Relaxed structures: amorphous C52Si24N14B10 at 2.998 g/cm³

A learned potential made each cell by melting and quenching, and DFT then relaxed it at 0 K.

A cell of the glass, at a fixed density (10 B, 52 C, 14 N and 24 Si atoms), relaxed in r2SCAN+rVV10:
100
Lattice="9.611 0 0 0 9.611 0 0 0 9.611" pbc="T T T"
B 4.379 8.348 0.246
C 9.58 1.651 0.501
C 9.018 3.122 0.472
C 0.442 4.309 0.472
N 5.523 9.177 0.489
C 3.102 9.112 0.606
C 4.046 3.589 0.788
C 4.054 5.167 0.847
Si 9.11 5.932 0.801
B 2.622 3.022 1.201
N 0.407 7.345 1.235
C 6.526 5.853 1.299
N 7.919 9.14 1.31
C 2.203 1.594 1.45
C 5.402 5.111 1.471
C 3.039 0.407 1.634
C 1.511 4.139 1.571
C 0.827 1.193 1.658
C 6.515 2.782 1.689
C 5.269 3.654 1.842
Si 6.382 9.466 1.922
Si 8.133 3.645 1.998
C 7.835 5.468 2.046
Si 2.9 5.217 2.218
Si 9.118 8.424 2.216
N 0.573 0.174 2.573
C 6.379 1.563 2.694
C 3.356 0.039 2.989
C 4.595 3.285 3.118
N 3.085 6.711 3.063
N 5.872 8.336 3.141
N 9.051 2.887 3.265
Si 0.936 3.747 3.349
Si 4.173 8.029 3.281
C 3.421 3.882 3.437
B 5.061 1.895 3.473
B 8.113 6.039 3.493
C 8.5 7.564 3.673
Si 1.69 9.427 3.908
Si 7.581 2.274 3.968
C 3.997 0.956 4.077
N 0.806 5.373 4.088
C 2.455 3.233 4.315
Si 1.938 6.64 4.329
Si 7.04 8.376 4.462
C 2.99 1.916 4.903
C 7.799 5.221 4.856
C 7.297 3.79 5.044
Si 0.03 8.086 4.987
N 3.955 8.286 4.975
C 4.452 9.57 5.104
C 7.904 0.251 5.261
C 9.263 0.176 5.465
C 2.009 0.907 5.462
C 5.948 3.866 5.589
Si 9.527 5.357 5.629
C 6.744 5.987 5.551
C 7.352 1.478 5.71
C 5.189 2.69 5.848
C 5.941 1.538 5.923
C 5.67 5.158 5.932
N 2.588 6.513 5.928
C 6.759 7.325 5.875
B 0.516 1.345 5.983
B 8.174 2.759 6
C 5.317 0.244 6.085
C 3.729 2.503 6.092
B 3.658 7.483 6.099
Si 2.616 4.031 6.317
C 0 2.714 6.401
C 0.116 7.03 6.405
C 0.729 4.02 6.729
C 2.528 0.459 6.763
B 1.629 7.165 7.045
B 4.882 5.515 7.133
C 6.347 7.735 7.247
B 3.482 1.581 7.291
C 5.39 8.962 7.272
C 3.981 8.189 7.457
C 2.516 8.815 7.546
Si 8.305 7.493 7.63
C 3.712 4.664 7.699
C 5.549 6.64 8.038
N 4.428 1.687 8.392
Si 0.449 4.96 8.356
C 1.56 6.442 8.482
N 9.14 8.729 8.515
Si 5.639 0.506 8.682
Si 4.627 3.385 8.691
N 6.298 3.901 8.687
C 8.408 5.914 8.654
C 4.346 7.344 8.671
N 7.185 1.226 8.76
Si 3.242 5.936 8.938
Si 1.616 1.515 9.088
Si 6.67 5.591 9.062
C 2.16 9.264 9.066
Si 0.903 7.942 9.288
Si 8.433 0.318 9.487
Si 7.275 2.773 9.485

A cell of the glass, at a fixed density (10 B, 52 C, 14 N and 24 Si atoms), relaxed in r2SCAN+rVV10:
100
Lattice="9.611 0 0 0 9.611 0 0 0 9.611" pbc="T T T"
N 2.214 4.548 0.113
Si 5.64 3.406 0.189
C 8.175 9.427 0.24
Si 8.523 4.987 0.378
B 6.083 5.813 0.48
Si 8.416 7.552 0.479
Si 1.349 0.418 0.578
N 5.545 8.7 0.72
B 6.632 0.365 0.779
C 3.7 1.572 0.752
B 1.133 5.423 0.778
N 4.664 6.11 0.805
Si 3.651 8.409 1.035
C 9.017 2.187 1.105
C 9.181 0.663 1.2
C 6.81 4.593 1.153
C 4.378 2.627 1.279
C 3.009 0.505 1.508
C 0.027 4.491 1.714
C 9.479 3.085 2.061
C 8.144 7.707 2.32
Si 6.332 8.135 2.31
C 0.879 5.523 2.388
C 3.03 7.431 2.387
N 6.625 0.351 2.467
Si 4.23 6.06 2.487
C 4.404 2.883 2.742
Si 8.431 9.496 2.678
C 2.874 0.768 2.919
Si 6.638 4.318 3
C 4.752 4.352 3.223
Si 0.006 7.001 3.277
N 5.431 7.095 3.286
B 3.245 2.145 3.393
Si 5.802 1.591 3.506
C 0.239 2.808 3.482
C 2.489 8.024 3.537
B 1.71 4.996 3.586
N 6.995 2.772 3.808
C 2.532 9.448 3.855
C 1.457 3.56 4.004
N 7.37 5.409 4.113
N 8.94 9.594 4.284
C 2.519 2.706 4.598
C 0.079 3.838 4.64
Si 0.086 1.424 4.745
C 2.357 5.847 4.728
Si 6.209 6.516 4.708
C 2.448 7.203 4.691
B 4.457 4.516 4.753
Si 8.9 5.502 4.868
N 5.329 0.943 5.073
C 2.238 0.274 5.214
Si 8.688 8.202 5.34
C 1.828 1.677 5.429
N 6.92 7.966 5.361
Si 7.338 2.794 5.507
C 3.524 3.455 5.452
N 5.155 5.471 5.605
C 9.048 3.408 5.939
C 2.686 7.735 6.039
Si 5.668 9.067 5.95
C 2.383 5.466 6.142
C 8.747 1.923 6.208
Si 4.656 2.166 6.25
C 2.083 9.033 6.241
C 4.171 8.028 6.432
C 2.713 4.196 6.457
N 6.076 3.108 6.551
C 8.777 5.881 6.695
C 1.687 2.126 6.799
C 2.175 6.657 7.028
B 8.954 4.393 7.079
Si 5.823 4.748 7.075
N 9.299 8.503 7.058
C 2.06 3.341 7.358
B 1.197 9.29 7.479
C 9.062 1.527 7.638
C 6.373 9.546 7.629
Si 0.351 6.861 7.692
C 4.359 7.541 7.679
C 1.013 1.268 7.757
B 7.47 5.603 7.776
C 4.32 1.413 7.955
Si 8.215 9.579 7.995
C 3.15 6.831 8.201
C 5.715 1.077 8.318
C 8.271 4.176 8.412
N 4.865 4.356 8.501
Si 5.821 8.011 8.671
C 3.349 1.561 8.945
B 1.892 3.377 8.877
C 1.637 8.702 8.915
C 1.768 1.767 9.033
Si 8.242 2.48 9.008
C 6.978 6.677 9.049
C 2.728 7.93 9.131
Si 3.635 5.357 9.205
C 6.455 1.766 9.369
C 0.129 6.424 9.531

A cell of the glass, at a fixed density (10 B, 52 C, 14 N and 24 Si atoms), relaxed in r2SCAN+rVV10:
100
Lattice="9.611 0 0 0 9.611 0 0 0 9.611" pbc="T T T"
C 1.486 2.51 0.188
C 1.483 0.941 0.269
Si 5.027 2.373 0.37
N 5.722 6.202 0.414
N 7.297 8.56 0.386
C 8.738 1.413 0.471
C 0.74 5.861 0.597
Si 4.032 9.315 0.556
C 2.285 5.684 0.739
C 0.122 0.535 0.885
Si 8.946 8.35 0.986
N 7.835 4.351 1.236
C 3.196 6.815 1.185
C 2.642 0.616 1.256
C 2.715 4.424 1.39
N 6.313 2.03 1.526
C 2.06 3.096 1.47
Si 6.479 7.47 1.524
Si 7.943 2.647 1.6
B 4.56 5.977 1.604
B 3.232 2.054 1.674
Si 9.039 5.491 1.87
N 5.132 8.916 1.915
C 3.923 4.612 1.987
N 8.189 7.058 2.096
C 0.129 9.483 2.235
C 2.675 7.437 2.55
Si 5.841 0.812 2.625
Si 1.908 9.18 2.605
C 5.484 6.51 2.788
C 3.956 2.408 2.982
C 4.354 3.732 3.02
N 8.901 2.439 3.057
Si 0.848 3.287 3.173
N 0.484 5 3.155
Si 4.371 7.774 3.289
N 7.156 0.261 3.554
Si 8.806 0.783 3.586
C 6.038 5.449 3.584
Si 1.557 6.358 3.672
C 4.538 1.379 3.82
C 5.408 4.21 3.851
Si 8.207 7.259 4.01
C 7.268 5.699 4.132
C 0.347 7.569 4.286
C 2.226 0.096 4.435
B 3.759 0.157 4.364
B 0.906 8.953 4.684
N 1.412 2.991 4.823
C 5.922 3.346 4.817
C 4.645 8.609 4.887
Si 6.337 9.297 4.997
C 7.795 4.855 5.063
N 9.502 0.37 5.159
B 5.154 2.027 5.2
C 7.139 3.656 5.391
C 1.979 5.932 5.42
Si 2.007 1.526 5.609
C 7.486 8.093 5.563
B 0.347 6.744 5.706
Si 1.486 4.276 5.969
C 8.718 5.55 5.965
C 6.03 1.066 6.138
C 3.775 2.126 6.187
C 7.725 2.806 6.377
B 4.352 8.31 6.503
Si 8.769 9.086 6.464
B 6.781 7.249 6.626
C 7.202 1.567 6.733
Si 3.102 6.641 6.667
C 9.46 4.599 6.806
C 7.548 5.973 6.925
C 0.277 7.687 7.038
C 3.779 3.222 7.059
C 8.761 3.346 7.101
Si 4.518 0.606 7.165
C 1.643 1.238 7.483
C 2.502 3.747 7.463
C 5.742 7.973 7.527
C 7.857 0.694 7.736
N 4.337 5.569 7.686
B 4.777 4.166 7.846
C 9.333 5.365 8.104
B 1.812 2.606 8.231
C 7.814 5.504 8.189
C 0.013 6.862 8.163
C 9.061 2.764 8.306
C 1.636 0.304 8.482
Si 2.345 5.255 8.5
Si 1.863 8.034 8.451
Si 6.577 9.256 8.609
C 8.561 1.548 8.692
Si 4.871 6.892 8.666
N 5.646 3.683 8.932
N 5.055 0.677 8.974
C 0.564 4.799 9.12
C 0.409 3.333 9.212
C 0.423 7.209 9.52
C 3.457 7.726 9.537
Si 6.78 4.875 9.556

A cell of the glass, at a fixed density (10 B, 52 C, 14 N and 24 Si atoms), relaxed in r2SCAN+rVV10:
100
Lattice="9.611 0 0 0 9.611 0 0 0 9.611" pbc="T T T"
C 0.599 4.738 0.025
C 7.664 3.428 0.112
B 8.016 6.99 0.109
Si 6.524 9.409 0.247
Si 8.818 9.584 0.213
C 0.717 6.059 0.29
C 7.141 4.719 0.371
C 3.03 0.365 0.951
C 2.26 3.045 1.039
B 4.578 0.893 1.12
C 9.119 1.636 1.05
Si 3.996 3.65 1.068
C 8.196 2.66 1.249
B 1.104 3.953 1.224
C 1.151 7.974 1.186
Si 3.09 6.218 1.402
B 2.581 8.616 1.449
C 1.156 6.519 1.598
C 7.614 7.168 1.57
C 6.71 4.989 1.661
C 0.052 8.833 1.693
C 5.597 9.389 1.819
N 4.478 2.234 1.977
N 3.928 4.957 2.127
C 6.676 6.302 2.138
N 3.427 7.683 2.134
Si 0.459 0.81 2.427
C 2.317 0.795 2.393
B 2.819 2.305 2.374
C 0.695 4.451 2.545
C 7.775 2.921 2.584
C 0.534 5.814 2.68
B 6.711 0.004 2.815
B 6.787 3.993 2.8
Si 8.327 8.317 2.82
Si 4.826 8.069 2.951
C 5.911 6.638 3.386
Si 5.228 2.315 3.528
Si 4.557 5.278 3.686
C 0.673 3.913 3.807
N 6.393 0.976 3.934
C 2.735 2.734 3.938
C 5.788 3.96 3.998
C 0.177 6.159 4.027
Si 2.96 0.533 4.149
N 9.266 0.811 4.059
Si 7.975 1.934 4.079
C 8.859 7.263 4.446
C 1.525 3 4.497
C 4.125 8.76 4.494
B 1.747 6.285 4.617
C 3.834 2.071 4.68
C 0.208 4.856 4.732
C 3.196 5.76 4.74
Si 7.083 6.795 4.865
Si 5.609 9.491 5.156
Si 0.102 9.6 5.548
N 7.701 2.738 5.57
N 6.666 8.293 5.64
C 1.899 0.273 5.651
Si 6.438 3.946 5.682
C 1.324 7.143 5.843
C 1.194 3.153 5.885
N 7.201 5.456 5.948
C 9.571 7.752 5.895
Si 2.934 8.319 5.895
C 0.429 4.32 6.03
B 4.566 2.099 6.058
B 3.525 6.02 6.199
N 5.238 0.836 6.487
N 5.16 3.231 6.733
N 8.529 0.482 6.79
C 2.213 6.696 6.842
C 2.073 1.101 6.875
Si 8.265 2.134 7.038
C 1.556 2.39 6.991
N 4.801 5.984 7.02
Si 7.489 8.68 7.073
C 0.021 4.718 7.292
C 8.771 7.477 7.275
Si 8.124 5.739 7.393
C 3.281 8.84 7.749
Si 4.876 0.023 7.953
C 2.504 0.448 8.023
Si 3.809 4.86 8.029
C 1.481 2.985 8.272
N 6.142 8.404 8.282
Si 5.722 2.728 8.381
C 7.554 2.988 8.374
C 0.697 4.164 8.367
Si 5.459 6.655 8.454
Si 2.5 7.373 8.468
C 9.133 7.877 8.773
C 7.144 5.843 8.982
N 4.672 3.827 9.143
C 2.423 0.999 9.336
C 5.348 1.137 9.274
C 3.713 6.317 9.302
C 0.876 7.45 9.318
C 2.026 2.312 9.408

A cell of the glass, at a fixed density (10 B, 52 C, 14 N and 24 Si atoms), relaxed in r2SCAN+rVV10:
100
Lattice="9.611 0 0 0 9.611 0 0 0 9.611" pbc="T T T"
N 4.172 9.492 0.042
B 6.732 2.14 0.099
C 3.531 5.196 0.217
C 0.245 3.85 0.339
B 0.676 5.525 0.625
C 5.548 2.956 0.714
C 9.395 6.863 0.784
Si 3.062 8.408 0.861
Si 0.854 0.485 0.984
C 6.997 0.957 1.021
C 7.879 9.482 0.968
Si 4.704 6.316 1.101
Si 6.571 4.353 1.337
N 1.753 8.92 1.834
C 5.13 2.217 1.9
C 5.971 1.081 2.021
Si 9.436 3.141 2.045
C 8.801 7.375 2.112
N 3.891 7.478 2.057
C 7.837 8.573 2.072
N 5.668 5.514 2.205
N 0.4 1.516 2.286
C 7.771 3.702 2.449
Si 1.859 5.118 2.422
C 4.055 2.506 2.743
C 5.801 0.158 3.038
Si 0.84 7.959 2.98
C 8.42 6.378 3.132
C 3.433 3.891 3.177
B 8.642 4.855 3.229
C 6.89 8.826 3.155
C 0.512 4.272 3.329
C 3.718 1.39 3.561
Si 4.885 4.995 3.637
N 1.903 6.667 3.672
C 4.588 0.308 3.765
Si 3.541 7.496 3.79
Si 0.737 1.103 3.972
C 7.564 3.899 3.971
C 7.791 6.897 4.217
C 7.131 8.116 4.34
N 0.537 9.021 4.264
C 2.58 1.443 4.556
C 7.803 2.626 4.627
C 6.191 4.288 4.609
C 0.991 4.196 4.75
N 4.296 6.25 4.702
Si 2.592 3.3 4.764
C 4.03 9.035 4.83
C 6.612 2.074 5.044
C 8.947 1.873 5.199
B 5.5 3.032 5.239
Si 1.611 5.799 5.379
C 7.348 6.436 5.52
C 3.149 0.467 5.693
C 6.645 7.886 5.717
C 6.801 0.961 5.816
B 6.455 5.257 5.78
Si 0.59 8.577 5.931
C 8.182 0.806 5.983
B 5.135 8.585 5.957
N 0.549 6.884 6.117
Si 0.167 3.376 6.165
C 4.437 2.76 6.398
C 2.986 3.602 6.545
Si 4.329 6.177 6.503
C 5.645 0.378 6.566
C 4.262 1.24 6.698
C 2.144 9.387 6.664
C 2.777 5.203 6.832
Si 8.716 6.203 6.761
C 8.773 9.331 6.79
B 7.484 8.43 7.115
C 1.661 2.846 7.204
N 8.922 4.522 7.172
C 5.779 5.266 7.212
N 4.284 7.875 7.162
B 2.87 8.333 7.562
Si 1.215 1.063 7.713
Si 5.576 3.475 7.741
C 6.464 9.572 7.82
B 7.59 1.147 7.964
C 8.036 7.247 8.074
C 9.046 0.485 8.177
C 7.198 2.6 8.312
Si 6.67 6.203 8.6
Si 8.4 3.947 8.746
Si 2.3 5.858 8.658
Si 5.294 8.579 8.728
Si 3.777 1.276 8.752
C 2.333 7.71 8.9
Si 1.685 3.168 9.06
C 4.493 2.962 9.238
C 9.047 7.7 9.155
B 0.889 7.246 9.272
N 1.937 1.359 9.37
C 3.387 3.887 9.451
C 9.012 9.268 9.532
N 7.328 5.01 9.575
N 5.629 7.163 9.563
